Relaxed structures: Im-3m Li(100) on P42/n Hf3Ge(100)

9 cells of Li(100) on 2 of Hf3Ge(100), with [010] along [001]; the film is strained by +4.5% and +3.5% in the plane and −5.1% along its normal. The learned potential PET-MAD placed the film on the substrate, for up to three pairs of terminations. DFT then relaxed up to 6 Å on each side of the interface, with the rest of the substrate held and the rest of the film rigid, and the same atoms of each slab alone.

The interface (Ge24Hf72Li63), relaxed in r2SCAN+rVV10:
159
Lattice="10.7871 0 0 0 10.8875 0 0 0 40.32" pbc="T T F"
Hf 2.391 10.014 7.069
Hf 7.784 10.014 7.069
Hf 5.332 0.813 7.273
Hf 10.726 0.813 7.273
Hf 1.547 5.609 7.617
Hf 6.94 5.609 7.617
Hf 5.363 8.48 7.941
Hf 10.757 8.48 7.941
Ge 4.263 5.857 7.975
Ge 9.657 5.857 7.975
Hf 2.623 2.03 8.261
Hf 8.017 2.03 8.261
Hf 5.381 3.455 8.975
Hf 10.774 3.455 8.975
Ge 3.866 10.462 9.224
Ge 9.26 10.462 9.224
Hf 2.681 7.823 9.293
Hf 8.075 7.823 9.293
Hf 1.193 10.6 9.847
Hf 6.586 10.6 9.847
Hf 2.794 4.581 10.219
Hf 8.187 4.581 10.219
Hf 0.196 6.586 10.412
Hf 5.59 6.586 10.412
Ge 1.535 2.238 10.944
Ge 6.929 2.238 10.944
Hf 4.197 1.553 11.083
Hf 9.59 1.553 11.083
Hf 4.195 9.337 11.697
Hf 9.589 9.337 11.697
Ge 1.544 8.655 11.825
Ge 6.937 8.655 11.825
Hf 0.141 4.279 12.283
Hf 5.534 4.279 12.283
Hf 2.837 6.34 12.551
Hf 8.231 6.34 12.551
Hf 1.196 0.296 12.916
Hf 6.589 0.296 12.916
Hf 2.725 3.09 13.365
Hf 8.118 3.09 13.365
Ge 3.853 0.446 13.606
Ge 9.246 0.446 13.606
Hf 0.028 7.422 13.74
Hf 5.421 7.422 13.74
Hf 2.669 8.909 14.476
Hf 8.062 8.909 14.476
Ge 4.238 4.998 14.61
Ge 9.631 4.998 14.61
Hf 5.366 2.354 14.851
Hf 10.759 2.354 14.851
Hf 1.501 5.148 15.3
Hf 6.895 5.148 15.3
Hf 5.253 9.991 15.665
Hf 10.646 9.991 15.665
Hf 2.556 1.165 15.933
Hf 7.95 1.165 15.933
Ge 1.156 7.664 16.384
Ge 6.55 7.664 16.384
Hf 3.892 6.974 16.534
Hf 9.286 6.974 16.534
Hf 3.892 3.914 17.126
Hf 9.286 3.914 17.126
Ge 1.153 3.226 17.282
Ge 6.55 3.224 17.274
Hf 2.578 9.724 17.73
Hf 7.982 9.715 17.724
Hf 5.221 0.915 17.982
Hf 10.642 0.901 18.001
Hf 1.5 5.734 18.401
Hf 6.891 5.736 18.394
Hf 0.004 8.54 18.814
Hf 5.383 8.546 18.807
Ge 4.232 5.882 19.035
Ge 9.624 5.876 19.039
Hf 2.645 2.004 19.231
Hf 8.061 1.993 19.201
Hf 5.392 3.433 19.916
Hf 10.786 3.431 19.947
Ge 9.29 10.449 20.067
Ge 3.882 10.469 20.055
Hf 8.164 7.838 20.248
Hf 2.77 7.824 20.268
Hf 1.228 10.563 20.815
Hf 6.625 10.595 20.753
Hf 2.743 4.544 21.033
Hf 8.128 4.533 21.024
Hf 0.255 6.577 21.245
Hf 5.63 6.585 21.253
Ge 6.863 2.173 21.89
Hf 4.108 1.534 21.955
Hf 9.505 1.49 21.965
Ge 1.435 2.171 21.999
Hf 4.262 9.296 22.467
Hf 9.638 9.296 22.527
Ge 1.574 8.615 22.835
Ge 6.964 8.72 22.751
Li 5.439 4.114 23.005
Li 10.612 4.101 23.015
Li 8.378 6.609 23.128
Li 3.015 6.553 23.214
Li 1.871 0.118 23.632
Li 6.409 0.257 23.639
Li 2.414 3.658 23.941
Li 7.869 3.214 24.018
Li 5.667 7.151 24.277
Li 0.382 6.509 24.355
Li 0.346 1.741 24.762
Li 8.679 0.657 24.901
Li 4.086 1.352 25.105
Li 7.946 8.693 25.222
Li 0.377 9.177 25.178
Li 3.343 8.767 25.291
Li 4.414 4.929 25.453
Li 7.695 5.437 25.528
Li 6.149 2.93 26.63
Li 9.666 3.394 26.608
Li 5.881 10.356 26.691
Li 2.267 6.618 26.783
Li 2.276 3.223 26.883
Li 9.637 7.011 26.926
Li 2.197 10.78 26.953
Li 5.828 6.989 27.107
Li 9.629 10.485 27.143
Li 0.545 1.429 28.521
Li 4.141 1.429 28.521
Li 7.736 1.429 28.521
Li 0.545 5.058 28.521
Li 4.141 5.058 28.521
Li 7.736 5.058 28.521
Li 0.545 8.687 28.521
Li 4.141 8.687 28.521
Li 7.736 8.687 28.521
Li 2.343 3.247 30.129
Li 5.939 3.247 30.129
Li 9.535 3.247 30.129
Li 2.343 6.876 30.129
Li 5.939 6.876 30.129
Li 9.535 6.876 30.129
Li 2.343 10.505 30.129
Li 5.939 10.505 30.129
Li 9.535 10.505 30.129
Li 0.547 1.44 31.696
Li 4.143 1.44 31.696
Li 7.739 1.44 31.696
Li 0.547 5.07 31.696
Li 4.143 5.07 31.696
Li 7.739 5.07 31.696
Li 0.547 8.699 31.696
Li 4.143 8.699 31.696
Li 7.739 8.699 31.696
Li 2.345 3.257 33.438
Li 5.941 3.257 33.438
Li 9.537 3.257 33.438
Li 2.345 6.886 33.438
Li 5.941 6.886 33.438
Li 9.537 6.886 33.438
Li 2.345 10.516 33.438
Li 5.941 10.516 33.438
Li 9.537 10.516 33.438

The strained slab of Im-3m Li(100) alone (Li63), relaxed in r2SCAN+rVV10:
63
Lattice="10.7871 0 0 0 10.8875 0 0 0 23.04" pbc="T T F"
Li 2.321 3.175 6.601
Li 5.917 3.175 6.601
Li 9.512 3.175 6.601
Li 2.321 6.804 6.601
Li 5.917 6.804 6.601
Li 9.512 6.804 6.601
Li 2.321 10.433 6.601
Li 5.917 10.433 6.601
Li 9.512 10.433 6.601
Li 0.523 1.357 8.345
Li 4.119 1.357 8.345
Li 7.714 1.357 8.345
Li 0.523 4.986 8.345
Li 4.119 4.986 8.345
Li 7.714 4.986 8.345
Li 0.523 8.616 8.345
Li 4.119 8.616 8.345
Li 7.714 8.616 8.345
Li 2.32 3.165 9.911
Li 5.915 3.165 9.911
Li 9.511 3.165 9.911
Li 2.32 6.794 9.911
Li 5.915 6.794 9.911
Li 9.511 6.794 9.911
Li 2.32 10.423 9.911
Li 5.915 10.423 9.911
Li 9.511 10.423 9.911
Li 0.521 1.347 11.521
Li 4.117 1.347 11.521
Li 7.713 1.347 11.521
Li 0.521 4.976 11.521
Li 4.117 4.976 11.521
Li 7.713 4.976 11.521
Li 0.521 8.605 11.521
Li 4.117 8.605 11.521
Li 7.713 8.605 11.521
Li 2.32 3.165 13.129
Li 5.915 3.165 13.129
Li 9.511 3.165 13.129
Li 2.32 6.794 13.129
Li 5.915 6.794 13.129
Li 9.511 6.794 13.129
Li 2.32 10.423 13.129
Li 5.915 10.423 13.129
Li 9.511 10.423 13.129
Li 0.524 1.358 14.696
Li 4.119 1.358 14.696
Li 7.715 1.358 14.696
Li 0.524 4.987 14.696
Li 4.119 4.987 14.696
Li 7.715 4.987 14.696
Li 0.524 8.616 14.696
Li 4.119 8.616 14.696
Li 7.715 8.616 14.696
Li 2.321 3.175 16.439
Li 5.917 3.175 16.439
Li 9.513 3.175 16.439
Li 2.321 6.804 16.439
Li 5.917 6.804 16.439
Li 9.513 6.804 16.439
Li 2.321 10.433 16.439
Li 5.917 10.433 16.439
Li 9.513 10.433 16.439

The interface (Ge24Hf72Li63), relaxed in r2SCAN+rVV10:
159
Lattice="10.7871 0 0 0 10.8875 0 0 0 40.32" pbc="T T F"
Ge 1.298 3.268 7.064
Ge 6.691 3.268 7.064
Hf 4.063 3.782 7.108
Hf 9.456 3.782 7.108
Hf 2.415 9.888 7.85
Hf 7.808 9.888 7.85
Hf 5.357 0.936 8.027
Hf 10.751 0.936 8.027
Hf 1.453 5.753 8.295
Hf 6.846 5.753 8.295
Ge 4.181 5.944 8.73
Ge 9.575 5.944 8.73
Hf 5.335 8.517 8.731
Hf 10.729 8.517 8.731
Hf 2.701 1.974 9.072
Hf 8.094 1.974 9.072
Hf 0.02 3.471 9.799
Hf 5.413 3.471 9.799
Ge 3.873 10.473 9.996
Ge 9.267 10.473 9.996
Hf 2.657 7.845 10.116
Hf 8.051 7.845 10.116
Hf 1.197 10.62 10.626
Hf 6.59 10.62 10.626
Hf 2.803 4.592 10.955
Hf 8.196 4.592 10.955
Hf 0.134 6.589 11.181
Hf 5.528 6.589 11.181
Ge 1.564 2.249 11.737
Ge 6.958 2.249 11.737
Hf 4.22 1.553 11.89
Hf 9.614 1.553 11.89
Hf 4.198 9.358 12.464
Hf 9.591 9.358 12.464
Ge 1.541 8.667 12.613
Ge 6.934 8.667 12.613
Hf 0.141 4.279 13.064
Hf 5.534 4.279 13.064
Hf 2.837 6.34 13.332
Hf 8.231 6.34 13.332
Hf 1.196 0.296 13.698
Hf 6.589 0.296 13.698
Hf 2.725 3.09 14.146
Hf 8.118 3.09 14.146
Ge 3.853 0.446 14.388
Ge 9.246 0.446 14.388
Hf 0.028 7.422 14.521
Hf 5.421 7.422 14.521
Hf 2.669 8.909 15.258
Hf 8.062 8.909 15.258
Ge 4.238 4.998 15.391
Ge 9.631 4.998 15.391
Hf 5.366 2.354 15.633
Hf 10.759 2.354 15.633
Hf 1.501 5.148 16.082
Hf 6.895 5.148 16.082
Hf 5.253 9.991 16.447
Hf 10.646 9.991 16.447
Hf 2.556 1.165 16.715
Hf 7.95 1.165 16.715
Ge 1.156 7.664 17.166
Ge 6.55 7.664 17.166
Hf 3.892 6.974 17.316
Hf 9.286 6.974 17.316
Hf 3.878 3.903 17.911
Hf 9.272 3.913 17.919
Ge 1.149 3.226 18.066
Ge 6.544 3.229 18.067
Hf 2.568 9.716 18.541
Hf 7.964 9.715 18.536
Hf 5.267 0.9 18.782
Hf 10.646 0.903 18.766
Hf 1.497 5.745 19.182
Hf 6.898 5.752 19.186
Hf 0.01 8.516 19.635
Hf 5.411 8.528 19.627
Ge 4.208 5.897 19.802
Ge 9.615 5.908 19.824
Hf 2.672 2.004 20.008
Hf 8.059 2.014 20.015
Hf 0.001 3.452 20.716
Hf 5.396 3.455 20.71
Ge 3.899 10.445 20.882
Ge 9.291 10.456 20.859
Hf 2.72 7.866 21.056
Hf 8.128 7.875 21.089
Hf 1.22 10.63 21.478
Hf 6.609 10.645 21.494
Hf 2.747 4.516 21.805
Hf 8.168 4.555 21.824
Hf 5.692 6.49 21.932
Hf 0.314 6.42 22.003
Hf 9.461 1.498 22.738
Ge 1.425 2.196 22.692
Ge 6.818 2.264 22.741
Hf 4.055 1.499 22.763
Li 4.501 9.181 23.025
Li 9.941 9.267 22.977
Li 5.365 4.271 23.715
Li 10.715 4.103 23.828
Li 3.234 6.446 23.855
Li 7.152 8.671 23.87
Li 1.686 8.703 24.045
Li 7.69 5.953 24.312
Li 6.778 0.435 24.437
Li 1.389 0.459 24.618
Li 2.387 3.364 24.826
Li 9.684 7.271 24.798
Li 8.121 3.125 24.961
Li 5.265 7.074 25.381
Li 4.49 10.406 25.407
Li 9.262 10.52 25.351
Li 1.339 6.181 25.532
Li 5.19 2.585 25.561
Li 10.5 1.861 26.546
Li 10.08 4.922 26.733
Li 3.606 5 26.82
Li 7.108 8.774 26.821
Li 6.874 5.049 26.914
Li 3.121 8.498 26.85
Li 0.012 8.749 26.864
Li 3.136 1.395 26.965
Li 7.11 1.308 27.127
Li 1.546 3.25 28.517
Li 5.142 3.25 28.517
Li 8.738 3.25 28.517
Li 1.546 6.879 28.517
Li 5.142 6.879 28.517
Li 8.738 6.879 28.517
Li 1.546 10.508 28.517
Li 5.142 10.508 28.517
Li 8.738 10.508 28.517
Li 3.345 1.438 30.125
Li 6.941 1.438 30.125
Li 10.536 1.438 30.125
Li 3.345 5.068 30.125
Li 6.941 5.068 30.125
Li 10.536 5.068 30.125
Li 3.345 8.697 30.125
Li 6.941 8.697 30.125
Li 10.536 8.697 30.125
Li 1.549 3.261 31.691
Li 5.145 3.261 31.691
Li 8.74 3.261 31.691
Li 1.549 6.89 31.691
Li 5.145 6.89 31.691
Li 8.74 6.89 31.691
Li 1.549 10.519 31.691
Li 5.145 10.519 31.691
Li 8.74 10.519 31.691
Li 3.347 1.449 33.434
Li 6.942 1.449 33.434
Li 10.538 1.449 33.434
Li 3.347 5.078 33.434
Li 6.942 5.078 33.434
Li 10.538 5.078 33.434
Li 3.347 8.707 33.434
Li 6.942 8.707 33.434
Li 10.538 8.707 33.434

The interface (Ge24Hf72Li63), relaxed in r2SCAN+rVV10:
159
Lattice="10.7871 0 0 0 10.8875 0 0 0 40.32" pbc="T T F"
Ge 1.305 7.809 6.997
Ge 6.699 7.809 6.997
Hf 3.962 7.1 7.179
Hf 9.356 7.1 7.179
Ge 1.196 3.178 7.731
Ge 6.589 3.178 7.731
Hf 3.957 3.894 7.708
Hf 9.351 3.894 7.708
Hf 2.518 9.811 8.405
Hf 7.912 9.811 8.405
Hf 5.327 0.925 8.68
Hf 10.72 0.925 8.68
Hf 1.434 5.714 8.736
Hf 6.828 5.714 8.736
Hf 5.319 8.53 9.373
Hf 10.712 8.53 9.373
Ge 4.174 5.873 9.559
Ge 9.567 5.873 9.559
Hf 2.68 1.976 9.707
Hf 8.074 1.976 9.707
Hf 0.001 3.451 10.44
Hf 5.394 3.451 10.44
Ge 3.863 10.458 10.638
Ge 9.257 10.458 10.638
Hf 2.679 7.795 10.789
Hf 8.073 7.795 10.789
Hf 1.195 10.599 11.265
Hf 6.589 10.599 11.265
Hf 2.806 4.555 11.632
Hf 8.2 4.555 11.632
Hf 0.105 6.598 11.919
Hf 5.499 6.598 11.919
Ge 1.541 2.22 12.37
Ge 6.934 2.22 12.37
Hf 4.198 1.53 12.52
Hf 9.591 1.53 12.52
Hf 4.198 9.358 13.112
Hf 9.591 9.358 13.112
Ge 1.541 8.667 13.261
Ge 6.934 8.667 13.261
Hf 0.141 4.279 13.712
Hf 5.534 4.279 13.712
Hf 2.837 6.34 13.98
Hf 8.231 6.34 13.98
Hf 1.196 0.296 14.346
Hf 6.589 0.296 14.346
Hf 2.725 3.09 14.794
Hf 8.118 3.09 14.794
Ge 3.853 0.446 15.036
Ge 9.246 0.446 15.036
Hf 0.028 7.422 15.169
Hf 5.421 7.422 15.169
Hf 2.669 8.909 15.906
Hf 8.062 8.909 15.906
Ge 4.238 4.998 16.039
Ge 9.631 4.998 16.039
Hf 5.366 2.354 16.281
Hf 10.759 2.354 16.281
Hf 1.501 5.148 16.73
Hf 6.895 5.148 16.73
Hf 5.253 9.991 17.095
Hf 10.646 9.991 17.095
Hf 2.564 1.161 17.363
Hf 7.957 1.161 17.355
Ge 1.155 7.666 17.822
Ge 6.546 7.667 17.817
Hf 3.896 6.981 17.956
Hf 9.29 6.982 17.956
Hf 3.906 3.908 18.57
Hf 9.299 3.908 18.567
Ge 1.176 3.23 18.718
Ge 6.572 3.225 18.711
Hf 2.551 9.7 19.192
Hf 7.938 9.7 19.177
Hf 5.219 0.917 19.364
Hf 10.603 0.918 19.365
Hf 1.494 5.756 19.83
Hf 6.888 5.756 19.813
Hf 5.376 8.528 20.298
Hf 10.765 8.509 20.297
Ge 4.213 5.918 20.458
Ge 9.604 5.908 20.458
Hf 2.738 2.021 20.67
Hf 8.141 2.026 20.666
Hf 0.062 3.417 21.393
Hf 5.463 3.402 21.376
Ge 3.86 10.438 21.61
Ge 9.227 10.411 21.57
Hf 8.042 7.881 21.747
Hf 2.636 7.895 21.765
Hf 1.177 10.778 21.905
Hf 6.564 10.845 21.937
Hf 2.794 4.571 22.389
Hf 8.167 4.57 22.387
Hf 5.753 6.201 22.637
Hf 0.303 6.219 22.67
Li 9.485 1.345 23.272
Li 3.985 1.529 23.365
Li 5.216 8.904 23.43
Li 10.459 9.066 23.516
Li 1.449 2.294 23.912
Li 6.964 2.348 23.971
Li 2.984 9.939 24.143
Li 7.943 9.625 24.347
Li 3.377 6.753 24.451
Li 9.877 3.814 24.665
Li 4.851 4.037 24.689
Li 8.663 6.849 24.675
Li 1.671 4.618 25.324
Li 1.224 7.763 25.291
Li 5.551 0.173 25.373
Li 0.94 0.131 25.499
Li 5.885 7.383 25.645
Li 8.853 0.881 25.812
Li 7.264 4.848 26.088
Li 3.329 2.088 26.555
Li 10.141 9.164 26.83
Li 10.461 5.82 26.897
Li 3.506 9.225 26.865
Li 10.747 2.392 27.049
Li 3.576 5.698 27.031
Li 6.82 2.133 27.061
Li 7.094 9.451 27.137
Li 1.589 0.265 28.583
Li 5.184 0.265 28.583
Li 8.78 0.265 28.583
Li 1.589 3.894 28.583
Li 5.184 3.894 28.583
Li 8.78 3.894 28.583
Li 1.589 7.523 28.583
Li 5.184 7.523 28.583
Li 8.78 7.523 28.583
Li 3.387 2.083 30.191
Li 6.983 2.083 30.191
Li 10.578 2.083 30.191
Li 3.387 5.712 30.191
Li 6.983 5.712 30.191
Li 10.578 5.712 30.191
Li 3.387 9.341 30.191
Li 6.983 9.341 30.191
Li 10.578 9.341 30.191
Li 1.591 0.276 31.757
Li 5.187 0.276 31.757
Li 8.783 0.276 31.757
Li 1.591 3.905 31.757
Li 5.187 3.905 31.757
Li 8.783 3.905 31.757
Li 1.591 7.534 31.757
Li 5.187 7.534 31.757
Li 8.783 7.534 31.757
Li 3.389 2.093 33.5
Li 6.985 2.093 33.5
Li 10.58 2.093 33.5
Li 3.389 5.722 33.5
Li 6.985 5.722 33.5
Li 10.58 5.722 33.5
Li 3.389 9.351 33.5
Li 6.985 9.351 33.5
Li 10.58 9.351 33.5
